Relaxed structures from a DFT study of these cases:
- the etch reaction HfF4(s) + 4 CH4(g) → Hf(CH3)4(g) + 4 HF(g) of bulk HfF4 (C2/c)
- the reaction Hf* + 4 F* → HfF4(g) at the added Hf atom (originally bonded to 6 F) on HfF4(100) with one added HfF4 unit
- the reaction Hf* + 4 F* + 4 CH4(g) → Hf(CH3)4(g) + 4 HF(g) at the added Hf atom (originally bonded to 6 F) on HfF4(100) with one added HfF4 unit
- the added Hf atom (originally bonded to 6 F) carrying 3 CH3 (the surface has 3 F fewer) on HfF4(100) with one added HfF4 unit
- the reaction Hf* + 4 F* + 4 Al(CH3)3(g) → Hf(CH3)4(g) + 4 AlF(CH3)2(g) at the added Hf atom (originally bonded to 6 F) on HfF4(100) with one added HfF4 unit

They can include metastable forms and reference structures, such as a clean host or a free molecule. Learned potentials proposed many of the starting structures, and made any amorphous part.

A slab (C4F128H12Hf33), relaxed in r2SCAN+rVV10 with the first 54 atoms held:
177
Lattice="12.5099 0 0 -3.1301 12.1119 0 0 0 35" pbc="T T F"
F 6.862 3.337 6
F -0.847 4.198 6.009
F -0.958 9.393 6
F 3.844 10.254 6.009
F 12.185 1.041 6.611
F 3.534 3.062 6.595
F 4.365 7.097 6.611
F 8.224 9.118 6.595
F 9.27 5.714 6.898
F 1.45 11.769 6.898
F 7.005 0.626 7.086
F -0.815 6.682 7.086
F 9.272 3.13 7.294
F 1.452 9.186 7.294
Hf 7.364 2.529 7.61
Hf 10.753 4.718 7.566
Hf -0.456 8.585 7.61
Hf 2.933 10.774 7.566
F 1.586 2.205 8.095
F 6.276 8.261 8.095
F 4.196 5.037 8.199
F 8.885 11.093 8.199
F 5.468 2.561 8.308
F 10.158 8.617 8.308
F 11.482 2.902 8.389
F 3.661 8.958 8.389
Hf -0.117 1.059 8.47
Hf 3.429 3.119 8.461
Hf 4.573 7.115 8.47
Hf 8.118 9.175 8.461
F 7.421 4.031 8.985
F -0.319 5.206 9.028
F -0.399 10.087 8.985
F 4.371 11.262 9.028
F 1.973 4.347 9.243
F 6.662 10.404 9.243
F 10.512 0.708 9.254
F 3.602 1.217 9.28
F 8.157 1.512 9.276
F 6.129 6.044 9.302
F 2.691 6.764 9.254
F 8.292 7.274 9.28
F 0.337 7.568 9.277
F -1.691 12.1 9.302
F 9.638 5.04 9.384
F 1.818 11.096 9.384
F 0.243 1.979 10.409
F 4.248 3.604 10.396
Hf 7.881 5.522 10.368
Hf 1.084 5.927 10.354
F 4.932 8.034 10.409
F 8.938 9.661 10.396
Hf 0.06 11.578 10.368
Hf 5.774 11.983 10.354
F 7.166 0.324 11.424
F 8.678 3.903 11.429
F 6.288 4.59 11.416
F 2.771 5.395 11.429
F -0.672 6.382 11.398
F 5.29 10.257 11.444
F -1.526 10.653 11.42
F 7.46 11.448 11.415
F 4.67 0.389 11.502
F 2.288 0.921 11.52
F 9.444 1.515 11.51
F 0.603 4.206 11.466
F 9.346 6.444 11.512
F 6.97 6.963 11.53
F 1.612 7.563 11.523
F 0.851 9.963 11.451
F -0.007 0.387 12.319
Hf 0.912 2.267 12.336
Hf 4.386 4.424 12.315
F 4.684 6.442 12.345
Hf 5.603 8.329 12.332
F 7.475 9.124 12.346
Hf 9.077 10.481 12.307
F 2.783 3.077 12.36
F 5.171 2.573 12.746
F 11.43 2.58 12.746
F 3.603 8.621 12.708
F 9.87 8.633 12.738
Hf 5.963 0.711 13.123
F 7.549 2.084 13.128
Hf 9.417 2.877 13.105
F 10.346 4.76 13.08
Hf 10.655 6.77 13.109
F -0.265 8.132 13.12
Hf 1.614 8.932 13.121
F 2.54 10.806 13.06
F 8.059 4.278 13.892
F 5.67 4.776 13.934
F -0.17 5.776 13.871
F 5.583 9.682 13.912
F -2.138 10.831 13.941
F 7.867 10.937 13.946
F 4.036 0.528 13.973
F 9.749 0.978 13.994
F 1.574 1.186 14.022
F 0.935 3.585 13.97
F 3.17 4.867 14.007
F 8.711 6.635 14
F 1.926 7.048 14.029
F 0.28 10.279 13.97
F 4.479 11.859 13.954
F 6.27 7.28 14.052
F 10.011 3.222 15.04
F 2.357 9.269 15.045
F 6.091 1.422 15.075
Hf 1.422 5.276 15.062
Hf 7.166 5.698 15.073
F -1.715 7.417 15.057
Hf 6.145 11.324 15.067
Hf -0.654 11.742 15.088
F 6.977 9.693 16.033
F 6.811 3.846 16.091
F -0.265 4.44 16.063
F -1.012 9.893 16.101
F 4.521 10.509 16.135
F 8.414 0.805 16.191
F 2.905 1.296 16.216
F 8.888 5.232 16.191
F 5.427 5.91 16.226
F 0.498 6.78 16.199
F 1.083 11.281 16.21
F 2.179 3.806 16.296
F -2.287 11.987 16.347
F 7.596 12.04 16.32
F 2.832 6.155 16.356
F 7.499 7.235 16.431
F 11.313 2.226 16.886
Hf 6.943 1.997 16.981
Hf 10.442 4.1 16.964
Hf -0.94 8.049 16.99
Hf 2.65 10.173 16.974
F 4.922 2.485 17.135
F 3.742 8.369 17.136
F 9.575 8.524 17.07
F 6.236 0.073 17.319
F 1 8.932 17.257
F 8.761 2.973 17.402
F 10.855 6.123 17.392
F 1.021 1.992 17.794
Hf 4.195 6.521 17.813
Hf 11.993 0.541 17.855
Hf 3.006 2.576 17.882
Hf 7.604 8.779 17.869
F 3.979 4.521 18.195
F 8.669 10.613 18.155
F 5.937 7.289 18.391
F 6.178 9.865 18.519
H -0.074 11.906 18.519
F 10.865 3.936 18.794
F 2.73 10.112 18.845
F 6.805 2.149 18.854
F -0.949 8.269 18.852
H 4.587 0.541 18.955
C 3.502 0.688 18.969
F 10.51 0.864 18.975
F 3.173 6.805 19.362
F 8.321 8.016 19.433
F 0.564 0.446 19.615
F 2.262 3.145 19.627
H 3.265 0.638 20.041
H -0.078 4.099 20.881
Hf 1.238 1.688 21.204
C 0.02 3.397 21.715
H 3.858 2.486 21.846
H 11.522 3.096 22.021
H 11.804 0.074 22.329
C 3.109 1.842 22.317
H 3.582 0.879 22.529
H -2.266 11.408 22.544
C 0.345 0.263 22.579
H 0.477 3.937 22.554
H 2.853 2.291 23.286
H 0.378 0.611 23.617

A slab (C4F128H12Hf33), relaxed in r2SCAN+rVV10 with the first 54 atoms held:
177
Lattice="12.5099 0 0 -3.1301 12.1119 0 0 0 35" pbc="T T F"
F 6.862 3.337 6
F -0.847 4.198 6.009
F -0.958 9.393 6
F 3.844 10.254 6.009
F 12.185 1.041 6.611
F 3.534 3.062 6.595
F 4.365 7.097 6.611
F 8.224 9.118 6.595
F 9.27 5.714 6.898
F 1.45 11.769 6.898
F 7.005 0.626 7.086
F -0.815 6.682 7.086
F 9.272 3.13 7.294
F 1.452 9.186 7.294
Hf 7.364 2.529 7.61
Hf 10.753 4.718 7.566
Hf -0.456 8.585 7.61
Hf 2.933 10.774 7.566
F 1.586 2.205 8.095
F 6.276 8.261 8.095
F 4.196 5.037 8.199
F 8.885 11.093 8.199
F 5.468 2.561 8.308
F 10.158 8.617 8.308
F 11.482 2.902 8.389
F 3.661 8.958 8.389
Hf -0.117 1.059 8.47
Hf 3.429 3.119 8.461
Hf 4.573 7.115 8.47
Hf 8.118 9.175 8.461
F 7.421 4.031 8.985
F -0.319 5.206 9.028
F -0.399 10.087 8.985
F 4.371 11.262 9.028
F 1.973 4.347 9.243
F 6.662 10.404 9.243
F 10.512 0.708 9.254
F 3.602 1.217 9.28
F 8.157 1.512 9.276
F 6.129 6.044 9.302
F 2.691 6.764 9.254
F 8.292 7.274 9.28
F 0.337 7.568 9.277
F -1.691 12.1 9.302
F 9.638 5.04 9.384
F 1.818 11.096 9.384
F 0.243 1.979 10.409
F 4.248 3.604 10.396
Hf 7.881 5.522 10.368
Hf 1.084 5.927 10.354
F 4.932 8.034 10.409
F 8.938 9.661 10.396
Hf 0.06 11.578 10.368
Hf 5.774 11.983 10.354
F 7.154 0.299 11.415
F 6.283 4.602 11.413
F 2.783 5.406 11.409
F -0.667 6.366 11.411
F -1.531 10.654 11.409
F 7.465 11.457 11.422
F 4.662 0.372 11.522
F 2.29 0.927 11.517
F 9.442 1.511 11.511
F 8.655 3.913 11.455
F 0.609 4.209 11.452
F 9.356 6.462 11.492
F 6.978 6.978 11.516
F 1.608 7.568 11.525
F 0.854 9.971 11.472
F 5.296 10.257 11.451
F 0.001 0.394 12.345
Hf 0.915 2.273 12.332
Hf 4.385 4.428 12.308
Hf 5.604 8.334 12.339
Hf 9.074 10.487 12.316
F 2.78 3.091 12.366
F 4.695 6.45 12.356
F 7.473 9.139 12.353
F 5.166 2.568 12.728
F 11.427 2.572 12.701
F 3.598 8.626 12.737
F 9.855 8.629 12.744
F 10.333 4.75 13.032
Hf 5.968 0.711 13.122
F 7.556 2.067 13.079
Hf 9.435 2.863 13.118
Hf 10.646 6.763 13.091
F -0.273 8.121 13.107
Hf 1.601 8.93 13.14
F 2.524 10.803 13.127
F 0.882 3.632 13.926
F 5.693 4.752 13.922
F 5.591 9.673 13.938
F -2.118 10.837 13.911
F 4.488 11.853 13.948
F 4.037 0.539 14.023
F 9.746 0.982 14.026
F 1.614 1.24 14.031
F 8.079 4.178 13.998
F 3.175 4.924 13.963
F -0.257 5.778 13.971
F 8.738 6.567 13.995
F 1.902 7.022 14.01
F 6.338 7.271 14.016
F 0.264 10.262 14.01
F 7.867 10.936 13.988
F 6.105 1.464 15.037
F 10.181 3.219 15.018
F -1.737 7.54 15.043
Hf 1.426 5.267 15.07
Hf 7.16 5.666 15.073
F 2.293 9.207 15.108
Hf 6.136 11.34 15.105
Hf -0.675 11.773 15.107
F 2.362 3.674 15.989
F 5.377 6.083 16.106
F 0.491 6.881 16.12
F 6.933 9.629 16.066
F -1.081 9.944 16.133
F 8.321 0.779 16.178
F 6.715 3.936 16.199
F -0.136 4.439 16.207
F 8.926 5.196 16.173
F 4.491 10.48 16.159
F 1.065 11.233 16.228
F -2.436 12.053 16.159
F 2.829 1.153 16.445
F 7.549 7.188 16.404
F 7.483 12.033 16.441
F 2.764 6.067 16.464
Hf -0.978 8.065 16.904
Hf 6.871 2.008 16.985
Hf 10.464 4.062 16.992
F 9.537 8.516 17.027
Hf 2.622 10.162 17.007
F 11.356 2.268 17.143
F 4.855 2.381 17.053
F 3.682 8.334 17.193
F 6.191 0.056 17.347
F 8.745 2.929 17.272
F 10.896 6.16 17.333
F 0.865 8.943 17.385
Hf 2.937 2.799 17.845
Hf 4.228 6.478 17.833
Hf 7.526 8.714 17.811
Hf 12.156 0.403 17.963
F 1.087 1.924 18.055
F 4.368 4.51 18.096
F 8.464 10.48 18.118
F 6.055 7.152 18.384
F 1.935 4.31 18.504
F 6.066 9.654 18.583
H -1.125 11.062 18.625
F 6.806 2.193 18.849
F 10.473 4.162 18.87
F -1.236 8.227 18.893
F 2.666 10.09 18.876
C -1.883 11.591 19.221
F 10.976 0.779 19.38
F 3.518 1.978 19.437
F 8.576 8.001 19.371
F 3.414 6.769 19.495
H 1.791 0.189 19.849
H -2.337 10.855 19.896
Hf 10.29 8.126 20.818
H 9.492 5.503 21.247
H 0.512 8.353 21.239
H -0.187 9.966 21.374
H 8.416 10.157 21.42
H -1.303 5.668 21.632
C -0.356 8.91 21.613
C 10.233 6.163 21.712
C 8.898 9.34 21.966
H 8.096 8.669 22.31
H -0.351 8.82 22.707
H 9.986 6.243 22.777
H 9.368 9.771 22.856

A slab (C4F128H12Hf33), relaxed in r2SCAN+rVV10 with the first 54 atoms held:
177
Lattice="12.5099 0 0 -3.1301 12.1119 0 0 0 35" pbc="T T F"
F 6.862 3.337 6
F -0.847 4.198 6.009
F -0.958 9.393 6
F 3.844 10.254 6.009
F 12.185 1.041 6.611
F 3.534 3.062 6.595
F 4.365 7.097 6.611
F 8.224 9.118 6.595
F 9.27 5.714 6.898
F 1.45 11.769 6.898
F 7.005 0.626 7.086
F -0.815 6.682 7.086
F 9.272 3.13 7.294
F 1.452 9.186 7.294
Hf 7.364 2.529 7.61
Hf 10.753 4.718 7.566
Hf -0.456 8.585 7.61
Hf 2.933 10.774 7.566
F 1.586 2.205 8.095
F 6.276 8.261 8.095
F 4.196 5.037 8.199
F 8.885 11.093 8.199
F 5.468 2.561 8.308
F 10.158 8.617 8.308
F 11.482 2.902 8.389
F 3.661 8.958 8.389
Hf -0.117 1.059 8.47
Hf 3.429 3.119 8.461
Hf 4.573 7.115 8.47
Hf 8.118 9.175 8.461
F 7.421 4.031 8.985
F -0.319 5.206 9.028
F -0.399 10.087 8.985
F 4.371 11.262 9.028
F 1.973 4.347 9.243
F 6.662 10.404 9.243
F 10.512 0.708 9.254
F 3.602 1.217 9.28
F 8.157 1.512 9.276
F 6.129 6.044 9.302
F 2.691 6.764 9.254
F 8.292 7.274 9.28
F 0.337 7.568 9.277
F -1.691 12.1 9.302
F 9.638 5.04 9.384
F 1.818 11.096 9.384
F 0.243 1.979 10.409
F 4.248 3.604 10.396
Hf 7.881 5.522 10.368
Hf 1.084 5.927 10.354
F 4.932 8.034 10.409
F 8.938 9.661 10.396
Hf 0.06 11.578 10.368
Hf 5.774 11.983 10.354
F 7.159 0.306 11.414
F 6.277 4.602 11.411
F 2.774 5.403 11.429
F -0.66 6.368 11.421
F 5.297 10.256 11.445
F -1.53 10.655 11.399
F 7.464 11.455 11.418
F 4.668 0.382 11.508
F 2.291 0.93 11.509
F 9.444 1.515 11.52
F 8.648 3.917 11.47
F 0.611 4.207 11.468
F 9.355 6.454 11.495
F 6.977 6.976 11.518
F 1.615 7.569 11.515
F 0.846 9.964 11.46
F -0.001 0.394 12.335
Hf 0.915 2.27 12.334
Hf 4.384 4.426 12.315
Hf 5.609 8.329 12.333
Hf 9.08 10.485 12.307
F 2.78 3.09 12.368
F 4.69 6.442 12.358
F 7.479 9.137 12.36
F 5.168 2.57 12.733
F 11.432 2.582 12.725
F 3.607 8.615 12.716
F 9.863 8.625 12.722
Hf 5.971 0.71 13.117
F 7.554 2.07 13.088
Hf 9.431 2.869 13.132
F 10.317 4.756 13.056
Hf 10.638 6.769 13.113
F -0.261 8.107 13.131
Hf 1.615 8.924 13.12
F 2.542 10.802 13.071
F 5.698 4.755 13.92
F -0.244 5.749 13.95
F 5.594 9.684 13.917
F -2.099 10.814 13.886
F 4.056 0.53 13.989
F 9.748 0.993 14.033
F 1.63 1.216 14.001
F 0.913 3.598 13.977
F 8.075 4.163 14.047
F 3.173 4.873 14.023
F 8.692 6.562 13.977
F 1.911 7.009 14.008
F 6.307 7.281 14.026
F 0.291 10.254 13.988
F 7.882 10.961 13.97
F 4.483 11.858 13.957
F 10.183 3.232 15.044
F -1.782 7.487 15.042
F 2.365 9.229 15.042
F 6.095 1.473 15.059
Hf 1.403 5.28 15.071
Hf 7.144 5.685 15.091
Hf 6.147 11.32 15.084
Hf -0.648 11.745 15.077
F 6.991 9.7 16.041
F 5.352 6.06 16.098
F 0.454 6.835 16.125
F -1.047 9.944 16.131
F 4.522 10.484 16.127
F -2.384 12.031 16.109
F 8.358 0.782 16.182
F 2.271 3.723 16.206
F 6.683 3.922 16.222
F -0.165 4.406 16.222
F 8.886 5.22 16.203
F 1.099 11.26 16.196
F 2.871 1.193 16.339
F 7.51 7.22 16.422
F 7.507 12.089 16.428
F 2.727 6.098 16.46
Hf 6.914 1.993 16.985
Hf 10.439 4.119 16.995
Hf -0.966 8.082 16.978
Hf 2.652 10.159 16.963
F 3.727 8.342 17.129
F 9.548 8.544 17.108
F 11.245 2.224 17.173
F 4.895 2.321 17.232
F 0.981 8.94 17.248
F 6.227 0.047 17.33
F 8.738 2.957 17.282
F 10.866 6.151 17.347
Hf 12.087 0.456 17.848
Hf 4.209 6.509 17.811
F 1.036 1.937 17.882
Hf 2.961 2.704 17.854
Hf 7.548 8.733 17.885
F 4.225 4.503 18.003
F 8.475 10.581 18.173
F 5.985 7.18 18.394
F 6.036 9.736 18.492
F -0.948 8.3 18.845
F 2.722 10.075 18.834
F -1.857 11.726 18.752
F 6.908 2.093 18.866
F 10.528 4.099 18.871
F 3.299 1.236 19.153
F 2.153 3.8 19.177
F 3.262 6.718 19.413
F 8.292 8.037 19.468
H 10.12 0.865 19.614
C 11.209 0.922 19.785
H 11.404 1.944 20.123
H 11.418 0.236 20.609
Hf -0.912 11.93 20.613
H 1.221 10.153 20.906
H 1.876 11.794 20.93
H -1.789 9.357 21.051
C 1.023 11.178 21.231
H 1.454 2.392 21.297
H 9.315 10.385 21.283
C -2.116 10.323 21.455
C 1.74 1.509 21.881
H 0.991 11.168 22.331
H 2.621 1.787 22.474
H -1.965 10.281 22.542
H 0.925 1.289 22.577
